Relaxed surfaces of Sc2RuGa8 (P4/mmm)

Miller indices refer to the conventional cell with roughly a = 4.2 Å, c = 10.9 Å. A slab's termination, or an adsorbate's site, needn't be the most stable one. Unless it was free, the lattice is the bulk crystal's, which may come from another functional.

A (113) slab (32 Ga, 4 Ru and 8 Sc atoms), relaxed in RPBE:
44
Lattice="5.9789 0 0 2.9895 14.2416 0 0 0 22.4242" pbc="T T F"
Ga 1.457 0.306 7.206
Ga 4.522 0.307 7.208
Ga 2.99 2.79 7.372
Sc 5.979 2.804 7.696
Ga 1.578 5.307 7.688
Ga 4.399 5.306 7.69
Ru 5.979 12.6 7.678
Ga 5.978 7.752 7.835
Ga 4.604 10.458 7.784
Ga 7.353 10.457 7.787
Sc 2.989 7.913 8.181
Ga 4.455 12.538 9.639
Ga 7.505 12.538 9.638
Ga 5.979 0.852 9.826
Ru 2.99 10.382 9.831
Sc 2.99 0.804 9.885
Ga 1.559 3.391 10.035
Ga 4.42 3.39 10.036
Ga 2.989 5.921 10.298
Sc 5.978 5.861 10.413
Ga 4.575 8.433 10.44
Ga 7.383 8.433 10.44
Ga 4.394 10.638 11.984
Ga 7.564 10.637 11.984
Sc 2.99 13.209 12.011
Ga 5.98 13.149 12.127
Ga 1.559 1.439 12.388
Ga 4.419 1.438 12.389
Sc 2.989 4.025 12.539
Ga 5.979 3.977 12.598
Ru 5.978 8.688 12.593
Ga 1.464 6.533 12.786
Ga 4.514 6.533 12.785
Sc 5.98 11.158 14.243
Ga 4.365 8.613 14.64
Ga 7.594 8.613 14.637
Ga 2.99 11.319 14.589
Sc 5.979 2.025 14.728
Ru 2.989 6.47 14.746
Ga 4.57 13.765 14.734
Ga 7.39 13.764 14.736
Ga 2.989 2.038 15.053
Ga 1.457 4.521 15.216
Ga 4.521 4.522 15.218

A (113) slab with O added as an adsorbate (32 Ga, 1 O, 4 Ru and 8 Sc atoms), relaxed in RPBE with the first 22 atoms held:
45
Lattice="5.9789 0 0 2.9895 14.2416 0 0 0 22.4242" pbc="T T F"
Ga 1.457 0.306 5.956
Ga 4.522 0.307 5.958
Ga 2.99 2.79 6.122
Sc 5.979 2.804 6.446
Ga 1.578 5.307 6.438
Ga 4.399 5.306 6.44
Ru 5.979 12.6 6.428
Ga 4.604 10.458 6.534
Ga 7.353 10.457 6.537
Ga 5.978 7.752 6.585
Sc 2.989 7.913 6.931
Ga 4.455 12.538 8.389
Ga 7.505 12.538 8.388
Sc 2.99 0.804 8.635
Ga 5.979 0.852 8.576
Ru 2.99 10.382 8.581
Ga 1.559 3.391 8.785
Ga 4.42 3.39 8.786
Ga 2.989 5.921 9.048
Sc 5.978 5.861 9.163
Ga 4.575 8.433 9.19
Ga 7.383 8.433 9.19
Ga 4.43 10.622 10.742
Ga 7.557 10.619 10.737
Sc 2.956 13.179 10.809
Ga 5.94 13.171 10.9
Ga 1.55 1.433 11.145
Ga 4.439 1.468 11.112
Sc 2.982 4.016 11.267
Ga 5.977 3.996 11.333
Ru 6.003 8.658 11.354
Ga 1.506 6.53 11.504
Ga 4.52 6.531 11.533
Sc 6.054 11.206 13.137
Ga 4.36 8.687 13.323
Ga 3.173 11.379 13.432
Ga 7.438 13.922 13.383
Sc 5.981 2.134 13.485
Ru 2.988 6.555 13.49
Ga 7.507 8.613 13.464
Ga 4.584 13.895 13.609
Ga 2.987 2.135 13.762
Ga 4.504 4.592 13.934
Ga 1.456 4.615 13.959
O 7.547 10.484 14.231

A (113) slab with O added as an adsorbate (32 Ga, 1 O, 4 Ru and 8 Sc atoms), relaxed in RPBE with the first 22 atoms held:
45
Lattice="5.9789 0 0 2.9895 14.2416 0 0 0 22.4242" pbc="T T F"
Ga 1.457 0.306 5.956
Ga 4.522 0.307 5.958
Ga 2.99 2.79 6.122
Sc 5.979 2.804 6.446
Ga 1.578 5.307 6.438
Ga 4.399 5.306 6.44
Ru 5.979 12.6 6.428
Ga 4.604 10.458 6.534
Ga 7.353 10.457 6.537
Ga 5.978 7.752 6.585
Sc 2.989 7.913 6.931
Ga 4.455 12.538 8.389
Ga 7.505 12.538 8.388
Sc 2.99 0.804 8.635
Ga 5.979 0.852 8.576
Ru 2.99 10.382 8.581
Ga 1.559 3.391 8.785
Ga 4.42 3.39 8.786
Ga 2.989 5.921 9.048
Sc 5.978 5.861 9.163
Ga 4.575 8.433 9.19
Ga 7.383 8.433 9.19
Ga 4.482 10.674 10.669
Sc 3.007 13.223 10.749
Ga 7.638 10.603 10.812
Ga 6.026 13.173 10.927
Ga 4.47 1.475 11.06
Ga 1.586 1.435 11.155
Sc 3.001 4.006 11.302
Ga 5.997 3.977 11.345
Ru 5.975 8.703 11.369
Ga 1.5 6.495 11.472
Ga 4.542 6.522 11.553
Sc 5.986 11.23 13.096
Ga 4.204 8.647 13.301
Ga 7.359 8.295 13.449
Ga 3.193 11.323 13.381
Ga 4.514 13.841 13.406
Sc 5.943 2.027 13.464
Ru 2.977 6.414 13.496
Ga 7.406 13.876 13.642
Ga 2.905 2.08 13.877
Ga 1.417 4.516 14.01
Ga 4.54 4.515 13.961
O 7.493 11.909 14.209

A (113) slab with O added as an adsorbate (32 Ga, 1 O, 4 Ru and 8 Sc atoms), relaxed in RPBE with the first 22 atoms held:
45
Lattice="5.9789 0 0 2.9895 14.2416 0 0 0 22.4242" pbc="T T F"
Ga 1.457 0.306 5.956
Ga 4.522 0.307 5.958
Ga 2.99 2.79 6.122
Sc 5.979 2.804 6.446
Ga 1.578 5.307 6.438
Ga 4.399 5.306 6.44
Ru 5.979 12.6 6.428
Ga 4.604 10.458 6.534
Ga 7.353 10.457 6.537
Ga 5.978 7.752 6.585
Sc 2.989 7.913 6.931
Ga 4.455 12.538 8.389
Ga 7.505 12.538 8.388
Sc 2.99 0.804 8.635
Ga 5.979 0.852 8.576
Ru 2.99 10.382 8.581
Ga 1.559 3.391 8.785
Ga 4.42 3.39 8.786
Ga 2.989 5.921 9.048
Sc 5.978 5.861 9.163
Ga 4.575 8.433 9.19
Ga 7.383 8.433 9.19
Ga 4.497 10.678 10.72
Sc 3.003 13.224 10.719
Ga 7.602 10.577 10.834
Ga 6.01 13.155 10.934
Ga 1.568 1.427 11.145
Ga 4.44 1.446 11.128
Sc 2.973 4.004 11.269
Ga 5.976 3.968 11.338
Ru 5.959 8.641 11.356
Ga 1.486 6.539 11.495
Ga 4.531 6.486 11.562
Ga 4.069 8.754 13.143
Ga 3.126 11.474 13.229
Sc 6.088 11.043 13.317
Sc 5.964 2.07 13.48
Ru 2.925 6.482 13.485
Ga 4.601 13.802 13.486
Ga 7.441 13.788 13.479
Ga 2.959 2.063 13.761
Ga 7.244 8.327 13.769
Ga 4.472 4.531 13.924
Ga 1.405 4.545 13.979
O 6.514 9.789 14.675

A (113) slab with CO added as an adsorbate (1 C, 32 Ga, 1 O, 4 Ru and 8 Sc atoms), relaxed in RPBE with the first 22 atoms held:
46
Lattice="5.9789 0 0 2.9895 14.2416 0 0 0 22.4242" pbc="T T F"
Ga 1.457 0.306 5.956
Ga 4.522 0.307 5.958
Ga 2.99 2.79 6.122
Sc 5.979 2.804 6.446
Ga 1.578 5.307 6.438
Ga 4.399 5.306 6.44
Ru 5.979 12.6 6.428
Ga 4.604 10.458 6.534
Ga 7.353 10.457 6.537
Ga 5.978 7.752 6.585
Sc 2.989 7.913 6.931
Ga 4.455 12.538 8.389
Ga 7.505 12.538 8.388
Sc 2.99 0.804 8.635
Ga 5.979 0.852 8.576
Ru 2.99 10.382 8.581
Ga 1.559 3.391 8.785
Ga 4.42 3.39 8.786
Ga 2.989 5.921 9.048
Sc 5.978 5.861 9.163
Ga 4.575 8.433 9.19
Ga 7.383 8.433 9.19
Ga 4.395 10.637 10.718
Ga 7.55 10.643 10.709
Sc 2.99 13.196 10.78
Ga 5.977 13.171 10.888
Ga 1.558 1.443 11.135
Ga 4.429 1.441 11.133
Sc 2.989 4.031 11.287
Ga 5.983 3.973 11.335
Ru 5.979 8.682 11.341
Ga 1.466 6.508 11.579
Ga 4.514 6.512 11.582
Sc 5.978 11.148 12.976
Ga 7.594 8.605 13.34
Ga 2.989 11.269 13.321
Ga 4.378 8.602 13.356
Sc 5.986 2.026 13.477
Ga 4.567 13.762 13.499
Ga 7.408 13.759 13.512
Ru 2.991 6.471 13.704
Ga 2.996 2.052 13.805
Ga 4.577 4.493 13.946
Ga 1.411 4.494 13.95
C 3.006 6.681 15.585
O 3.006 6.832 16.743

A (113) slab with N added as an adsorbate (32 Ga, 1 N, 4 Ru and 8 Sc atoms), relaxed in RPBE with the first 22 atoms held:
45
Lattice="5.9789 0 0 2.9895 14.2416 0 0 0 22.4242" pbc="T T F"
Ga 1.457 0.306 5.956
Ga 4.522 0.307 5.958
Ga 2.99 2.79 6.122
Sc 5.979 2.804 6.446
Ga 1.578 5.307 6.438
Ga 4.399 5.306 6.44
Ru 5.979 12.6 6.428
Ga 4.604 10.458 6.534
Ga 7.353 10.457 6.537
Ga 5.978 7.752 6.585
Sc 2.989 7.913 6.931
Ga 4.455 12.538 8.389
Ga 7.505 12.538 8.388
Sc 2.99 0.804 8.635
Ga 5.979 0.852 8.576
Ru 2.99 10.382 8.581
Ga 1.559 3.391 8.785
Ga 4.42 3.39 8.786
Ga 2.989 5.921 9.048
Sc 5.978 5.861 9.163
Ga 4.575 8.433 9.19
Ga 7.383 8.433 9.19
Ga 4.413 10.624 10.728
Ga 7.553 10.621 10.735
Sc 2.988 13.255 10.71
Ga 5.977 13.16 10.867
Ga 1.572 1.445 11.125
Ga 4.408 1.444 11.126
Ga 5.982 3.933 11.335
Sc 2.989 4.022 11.306
Ru 5.978 8.667 11.365
Ga 1.447 6.511 11.533
Ga 4.522 6.517 11.531
Sc 5.979 11.127 13.034
Ga 2.985 11.522 13.313
Ga 4.596 13.762 13.399
Ga 7.358 13.765 13.415
Sc 5.978 1.939 13.475
Ru 2.984 6.208 13.49
N 5.974 9.171 13.655
Ga 2.988 1.93 13.808
Ga 7.457 8.024 13.884
Ga 4.456 8.062 13.851
Ga 1.433 4.335 14.008
Ga 4.553 4.351 13.999

A (113) slab with N added as an adsorbate (32 Ga, 1 N, 4 Ru and 8 Sc atoms), relaxed in RPBE with the first 22 atoms held:
45
Lattice="5.9789 0 0 2.9895 14.2416 0 0 0 22.4242" pbc="T T F"
Ga 1.457 0.306 5.956
Ga 4.522 0.307 5.958
Ga 2.99 2.79 6.122
Sc 5.979 2.804 6.446
Ga 1.578 5.307 6.438
Ga 4.399 5.306 6.44
Ru 5.979 12.6 6.428
Ga 4.604 10.458 6.534
Ga 7.353 10.457 6.537
Ga 5.978 7.752 6.585
Sc 2.989 7.913 6.931
Ga 4.455 12.538 8.389
Ga 7.505 12.538 8.388
Sc 2.99 0.804 8.635
Ga 5.979 0.852 8.576
Ru 2.99 10.382 8.581
Ga 1.559 3.391 8.785
Ga 4.42 3.39 8.786
Ga 2.989 5.921 9.048
Sc 5.978 5.861 9.163
Ga 4.575 8.433 9.19
Ga 7.383 8.433 9.19
Ga 4.401 10.649 10.72
Ga 7.56 10.648 10.722
Sc 2.992 13.215 10.741
Ga 5.979 13.163 10.901
Ga 1.545 1.448 11.14
Ga 4.446 1.447 11.139
Ga 5.986 3.901 11.236
Ru 5.979 8.714 11.312
Sc 2.991 4.039 11.429
Ga 1.438 6.546 11.539
Ga 4.529 6.557 11.527
Sc 5.981 11.103 12.997
Ga 2.992 11.29 13.348
Ga 7.556 8.569 13.44
Ru 2.992 6.505 13.487
Ga 4.425 8.556 13.462
Ga 4.563 13.708 13.473
Ga 7.406 13.708 13.489
Ga 3.002 1.908 13.571
Sc 5.987 2.105 13.611
Ga 4.503 4.852 14.345
Ga 1.471 4.875 14.364
N 5.983 3.758 14.783

A (113) slab (32 Ga, 4 Ru and 8 Sc atoms), relaxed in RPBE with the first 22 atoms held:
44
Lattice="5.9789 0 0 2.9895 14.2416 0 0 0 22.4242" pbc="T T F"
Ga 1.457 0.306 5.956
Ga 4.522 0.307 5.958
Ga 2.99 2.79 6.122
Sc 5.979 2.804 6.446
Ga 1.578 5.307 6.438
Ga 4.399 5.306 6.44
Ru 5.979 12.6 6.428
Ga 4.604 10.458 6.534
Ga 7.353 10.457 6.537
Ga 5.978 7.752 6.585
Sc 2.989 7.913 6.931
Ga 4.455 12.538 8.389
Ga 7.505 12.538 8.388
Sc 2.99 0.804 8.635
Ga 5.979 0.852 8.576
Ru 2.99 10.382 8.581
Ga 1.559 3.391 8.785
Ga 4.42 3.39 8.786
Ga 2.989 5.921 9.048
Sc 5.978 5.861 9.163
Ga 4.575 8.433 9.19
Ga 7.383 8.433 9.19
Ga 4.398 10.636 10.728
Ga 7.562 10.635 10.729
Sc 2.991 13.208 10.766
Ga 5.98 13.155 10.881
Ga 1.564 1.44 11.14
Ga 4.42 1.438 11.137
Sc 2.989 4.021 11.291
Ga 5.983 3.969 11.349
Ru 5.977 8.689 11.346
Ga 1.463 6.529 11.535
Ga 4.517 6.53 11.538
Sc 5.977 11.156 12.991
Ga 2.983 11.319 13.336
Ga 4.365 8.61 13.391
Ga 7.581 8.597 13.395
Sc 5.981 2.016 13.48
Ru 2.99 6.471 13.496
Ga 4.57 13.761 13.472
Ga 7.396 13.761 13.495
Ga 2.994 2.019 13.798
Ga 1.46 4.521 13.973
Ga 4.523 4.522 13.967

A (113) slab (40 Ga, 5 Ru and 10 Sc atoms), relaxed in r2SCAN:
55
Lattice="5.8494 0 0 2.9247 13.9476 0 0 0 24.5209" pbc="T T F"
Ga 1.417 0.337 7.253
Ga 4.434 0.336 7.253
Ga 2.926 2.757 7.461
Ga 1.549 5.194 7.663
Ga 4.3 5.194 7.664
Ga 5.849 7.542 7.713
Ga 4.524 10.257 7.73
Ga 7.173 10.257 7.734
Ru 5.85 12.376 7.693
Sc 5.85 2.759 7.757
Sc 2.925 7.71 8.007
Ga 4.355 12.326 9.612
Ga 7.347 12.328 9.612
Ru 2.925 10.223 9.694
Sc 2.925 0.844 9.848
Ga 5.85 0.826 9.825
Ga 1.516 3.357 10.05
Ga 4.334 3.356 10.051
Ga 2.924 5.823 10.21
Ga 4.448 8.265 10.207
Ga 7.252 8.265 10.207
Sc 5.849 5.791 10.349
Ga 4.339 10.388 11.82
Ga 7.361 10.388 11.821
Sc 2.925 12.881 12.018
Ga 5.85 12.891 11.993
Ga 1.462 1.454 12.26
Ga 4.387 1.454 12.26
Ru 5.849 8.428 12.26
Sc 2.924 3.975 12.503
Ga 5.849 3.964 12.528
Ga 1.511 6.468 12.701
Ga 4.338 6.467 12.7
Sc 5.85 11.065 14.172
Ga 4.447 8.59 14.314
Ga 7.251 8.591 14.314
Ga 2.925 11.033 14.311
Ga 4.333 13.499 14.471
Ga 7.364 13.5 14.47
Ga 2.924 2.082 14.696
Sc 5.849 2.065 14.673
Ru 2.924 6.633 14.827
Ga 1.494 4.53 14.909
Ga 4.352 4.528 14.909
Sc 2.925 9.145 16.514
Sc 2.924 0.149 16.764
Ru 5.849 4.48 16.828
Ga 4.525 6.599 16.787
Ga 7.175 6.599 16.791
Ga 5.85 9.314 16.808
Ga 4.301 11.662 16.858
Ga 7.399 11.662 16.857
Ga 5.849 0.152 17.059
Ga 1.508 2.572 17.268
Ga 4.34 2.572 17.268

A (001) slab (8 Ga, 1 Ru and 2 Sc atoms), relaxed in r2SCAN with the first 4 atoms held:
11
Lattice="4.1362 0 0 0 4.1362 0 0 0 23.7703" pbc="T T F"
Ga 2.068 0 10.226
Ga 0 2.068 10.226
Sc 0 0 12.226
Ga 2.068 2.068 12.198
Ga 2.068 0 7.472
Ga 0 2.068 7.472
Ru 0 0 8.764
Ga 2.068 0 14.305
Ga 0 2.068 14.305
Sc 0 0 16.235
Ga 2.068 2.068 16.313

A (112) slab (64 Ga, 8 Ru and 16 Sc atoms), relaxed in r2SCAN:
88
Lattice="11.6988 0 0 0 12.3193 0 0 0 25.196" pbc="T T F"
Ru 0 12.256 7.411
Ga 4.63 10.233 8.034
Ga 7.069 10.233 8.034
Ga 1.344 10.352 8.005
Ga 10.355 10.352 8.005
Ga 5.849 7.675 8.266
Ga 0 7.831 8.327
Ga 1.49 5.409 8.64
Ga 10.209 5.409 8.64
Sc 2.91 7.93 8.563
Sc 8.788 7.93 8.563
Ga 4.303 5.408 8.704
Ga 7.396 5.408 8.704
Ga 2.946 3.01 8.854
Ga 8.753 3.01 8.854
Ga 4.485 0.597 9.15
Ga 7.214 0.597 9.15
Sc 0 3.007 9.115
Ga 1.545 0.591 9.167
Ga 10.154 0.591 9.167
Sc 5.849 3.027 9.194
Ru 3.045 10.942 9.755
Ru 8.654 10.942 9.755
Ga 1.463 9.047 10.617
Ga 10.236 9.047 10.617
Ga 4.426 8.977 10.654
Ga 7.273 8.977 10.654
Sc 0 6.643 11.145
Ga 2.919 6.583 11.065
Ga 8.78 6.583 11.065
Ga 1.513 4.126 11.256
Ga 4.332 4.092 11.318
Ga 7.367 4.092 11.318
Ga 10.186 4.126 11.256
Sc 5.849 6.563 11.255
Ga 0 1.593 11.515
Sc 2.909 1.568 11.592
Ga 5.849 1.57 11.607
Sc 8.79 1.568 11.592
Ga 1.514 11.433 11.771
Ga 4.394 11.414 11.828
Ga 7.304 11.414 11.828
Ga 10.185 11.433 11.771
Ru 5.849 9.503 12.633
Ru 0 9.581 12.563
Ga 1.455 7.67 13.368
Ga 4.336 7.651 13.425
Ga 7.363 7.651 13.425
Ga 10.244 7.67 13.368
Ga 0 5.195 13.588
Sc 2.94 5.197 13.604
Sc 8.759 5.197 13.604
Ga 5.849 5.171 13.681
Sc 0 0.201 13.941
Ga 4.337 2.638 13.94
Ga 7.362 2.638 13.94
Ga 1.517 2.673 13.878
Ga 10.181 2.673 13.878
Sc 5.849 0.122 14.051
Ga 2.93 0.181 14.131
Ga 8.768 0.181 14.131
Ga 1.424 10.107 14.542
Ga 10.275 10.107 14.542
Ga 4.386 10.037 14.579
Ga 7.312 10.037 14.579
Ru 2.805 8.142 15.441
Ru 8.894 8.142 15.441
Sc 0 3.738 16.002
Ga 1.365 6.168 16.046
Ga 4.305 6.174 16.029
Ga 7.394 6.174 16.029
Ga 10.334 6.168 16.046
Sc 5.849 3.758 16.081
Ga 2.903 3.755 16.342
Ga 8.795 3.755 16.342
Ga 1.546 1.357 16.492
Ga 10.153 1.357 16.492
Ga 4.359 1.355 16.556
Ga 7.34 1.355 16.556
Sc 2.939 11.154 16.633
Sc 8.76 11.154 16.633
Ga 5.849 11.253 16.869
Ga 0 11.409 16.93
Ga 4.505 8.732 17.191
Ga 7.194 8.732 17.191
Ga 1.22 8.851 17.162
Ga 10.479 8.851 17.162
Ru 5.849 6.827 17.785

A (101) slab (48 Ga, 6 Ru and 12 Sc atoms), relaxed in r2SCAN:
66
Lattice="8.2723 0 0 0 11.6042 0 0 0 26.4935" pbc="T T F"
Ga 2.068 4.988 7.701
Ga 0.048 0.63 7.935
Ga 4.088 0.63 7.935
Sc 0.138 6.992 8.319
Sc 3.998 6.992 8.319
Ga 2.068 2.422 8.535
Ga 6.204 8.849 8.575
Ga 2.068 9.026 8.567
Ga 6.204 2.427 8.713
Ga 4.19 4.211 9.18
Ga 8.219 4.211 9.18
Ru 4.18 10.147 9.252
Ru 8.229 10.147 9.252
Ga 2.068 11.411 9.817
Ga 6.204 11.491 9.783
Ga 6.204 6.186 9.961
Ga 2.068 6.25 10.206
Sc 4.139 1.678 10.702
Sc 8.27 1.678 10.702
Ga 0.004 8.133 10.799
Ga 4.132 8.133 10.799
Ga 2.068 3.646 11.134
Ga 6.204 3.615 11.311
Ga 4.151 10.632 11.706
Ga 8.258 10.632 11.706
Sc 4.15 5.526 12.092
Sc 8.258 5.526 12.092
Ga 2.068 0.878 12.491
Ga 6.204 0.914 12.518
Ga 6.204 7.378 12.706
Ga 2.068 7.365 12.774
Ga 0 2.854 13.247
Ga 4.136 2.854 13.247
Ru 0 8.656 13.247
Ru 4.136 8.656 13.247
Ga 6.204 9.946 13.72
Ga 2.068 9.933 13.787
Ga 2.068 4.793 13.975
Ga 6.204 4.829 14.002
Sc 0.014 0.181 14.401
Sc 4.122 0.181 14.401
Ga 0.015 6.679 14.788
Ga 4.122 6.679 14.788
Ga 2.068 2.092 15.183
Ga 6.204 2.061 15.359
Ga 4.14 9.178 15.695
Ga 8.269 9.178 15.695
Sc 0.003 4.029 15.791
Sc 4.133 4.029 15.791
Ga 6.204 11.061 16.288
Ga 2.068 11.125 16.533
Ga 2.068 5.82 16.71
Ga 6.204 5.901 16.676
Ru 0.044 7.164 17.241
Ru 4.092 7.164 17.241
Ga 0.054 1.496 17.314
Ga 4.083 1.496 17.314
Ga 2.068 3.28 17.78
Ga 6.204 8.285 17.927
Ga 2.068 8.462 17.919
Ga 6.204 3.285 17.958
Sc 4.275 10.319 18.174
Sc 8.134 10.319 18.174
Ga 4.184 5.077 18.558
Ga 8.224 5.077 18.558
Ga 6.204 0.72 18.792
